Relaxed surfaces of Hf2MnIr (P4/mmm)

Miller indices refer to the conventional cell with roughly a = 4.5 Å, c = 3.2 Å. A slab's termination, or an adsorbate's site, needn't be the most stable one. Unless it was free, the lattice is the bulk crystal's, which may come from another functional.

A (100) slab (6 Hf, 3 Ir and 3 Mn atoms), relaxed in r2SCAN with the first 4 atoms held:
12
Lattice="3.2512 0 0 0 4.5063 0 0 0 26.2656" pbc="T T F"
Mn 0 0 12.006
Hf 1.626 2.253 12.006
Hf 1.626 0 14.259
Ir 0 2.253 14.259
Hf 1.626 2.253 7.467
Mn 0 0 7.676
Hf 1.626 0 9.746
Ir 0 2.253 9.749
Mn 0 0 16.508
Hf 1.626 2.253 16.539
Ir 0 2.253 18.619
Hf 1.626 0 18.787

A (111) slab (14 Hf, 7 Ir and 7 Mn atoms), relaxed in r2SCAN:
28
Lattice="5.5567 0 0 1.9022 5.2209 0 0 0 28.6541" pbc="T T F"
Hf 4.546 1.289 7.506
Hf 2.767 3.83 7.506
Ir 1.81 1.267 7.648
Mn 5.461 3.822 7.717
Hf 6.403 2.528 9.773
Mn 3.645 2.551 9.795
Ir 7.34 5.137 9.783
Hf 4.567 5.15 9.773
Mn 1.744 1.221 12.075
Hf 4.514 1.212 12.051
Hf 2.684 3.826 12.051
Ir 5.463 3.824 12.073
Ir 3.579 2.505 14.327
Hf 6.358 2.505 14.327
Hf 4.531 5.116 14.327
Mn 7.309 5.116 14.327
Ir 1.696 1.187 16.581
Hf 4.475 1.185 16.603
Hf 2.645 3.799 16.603
Mn 5.415 3.79 16.579
Mn 3.514 2.46 18.859
Hf 6.313 2.483 18.881
Hf 4.494 5.081 18.881
Ir 7.278 5.094 18.872
Mn 1.698 1.189 20.937
Ir 5.349 3.744 21.006
Hf 4.392 1.181 21.148
Hf 2.613 3.722 21.148

A (101) slab (24 Hf, 12 Ir and 12 Mn atoms), relaxed in r2SCAN:
48
Lattice="5.5567 0 0 0 9.0125 0 0 0 30.8195" pbc="T T F"
Hf 2.946 4.506 7.756
Mn 2.881 0 8.287
Hf 1.013 2.122 8.798
Hf 1.013 6.891 8.798
Ir 3.732 2.304 8.907
Ir 3.732 6.709 8.907
Mn 1.851 0 10.149
Hf 4.693 0 10.111
Mn 1.981 4.506 10.072
Hf 4.842 4.506 10.099
Ir 0.143 2.245 11.469
Hf 2.916 2.274 11.457
Hf 2.916 6.739 11.457
Ir 0.143 6.768 11.469
Hf 1.032 0 12.801
Mn 3.806 0 12.776
Hf 1.061 4.506 12.78
Mn 3.838 4.506 12.766
Ir 1.995 2.259 14.096
Hf 4.771 2.259 14.094
Ir 1.995 6.753 14.096
Hf 4.771 6.753 14.094
Mn 0.143 0 15.414
Hf 2.928 0 15.408
Mn 0.157 4.506 15.406
Hf 2.929 4.506 15.411
Hf 1.086 2.247 16.725
Ir 3.861 2.247 16.723
Hf 1.086 6.766 16.725
Ir 3.861 6.765 16.723
Hf 4.795 0 18.04
Mn 2.05 4.506 18.043
Hf 4.825 4.506 18.018
Mn 2.019 0 18.054
Hf 2.941 2.233 19.362
Ir 0.157 2.262 19.35
Ir 0.157 6.751 19.35
Hf 2.941 6.78 19.362
Hf 1.015 0 20.721
Mn 3.876 0 20.747
Hf 1.164 4.506 20.709
Mn 4.005 4.506 20.67
Ir 2.125 2.203 21.912
Ir 2.125 6.81 21.912
Hf 4.844 2.384 22.021
Hf 4.844 6.628 22.021
Mn 2.975 4.506 22.532
Hf 2.911 0 23.064

A (211) slab (28 Hf, 14 Ir and 14 Mn atoms), relaxed in r2SCAN:
56
Lattice="5.5567 0 0 -2.0522 13.8726 0 0 0 26.9902" pbc="T T F"
Hf -0.81 7.097 7.728
Mn 2.965 0.271 8.132
Hf 2.648 4.412 8.396
Hf -1.15 11.347 8.391
Ir -0.118 4.589 8.509
Ir 1.659 11.467 8.512
Hf 0.765 2.057 9.065
Hf 2.516 9.012 9.13
Mn 3.445 1.942 9.276
Mn -0.303 8.898 9.305
Ir 3.552 6.513 10.04
Hf 2.524 13.424 10.038
Hf 0.831 6.484 10.104
Ir -0.309 13.47 10.06
Mn 1.786 3.996 10.884
Hf 4.527 4.037 10.915
Mn 3.521 10.948 10.89
Hf 0.705 10.985 10.902
Ir -0.104 1.574 11.76
Hf 2.65 1.557 11.794
Hf -1.123 8.495 11.784
Ir 1.679 8.5 11.773
Mn -0.135 6.013 12.642
Hf -1.206 12.955 12.646
Mn 1.588 12.959 12.642
Hf 2.648 6.022 12.66
Hf 0.801 3.547 13.495
Ir 3.579 3.547 13.495
Ir -0.225 10.484 13.495
Hf 2.553 10.484 13.495
Mn 1.737 1.081 14.348
Hf 4.511 1.072 14.33
Hf 0.756 8.012 14.344
Mn 3.519 8.008 14.349
Ir 1.706 5.521 15.23
Hf 4.509 5.537 15.196
Hf 0.673 12.472 15.206
Ir 3.428 12.467 15.217
Mn -0.184 3.098 16.106
Hf 2.632 3.057 16.075
Hf -1.155 9.982 16.088
Mn 1.586 10.019 16.1
Hf 0.771 0.61 16.887
Ir -0.141 7.497 16.93
Ir 3.607 0.581 16.95
Hf 2.582 7.543 16.952
Mn 3.714 5.152 17.714
Mn -0.147 12.069 17.685
Hf 0.838 5.037 17.925
Hf 2.591 11.955 17.86
Ir 1.72 2.505 18.481
Ir 3.448 9.5 18.478
Hf 4.511 2.682 18.595
Hf 0.7 9.62 18.599
Mn 4.194 6.823 18.858
Hf 0.36 13.87 19.262
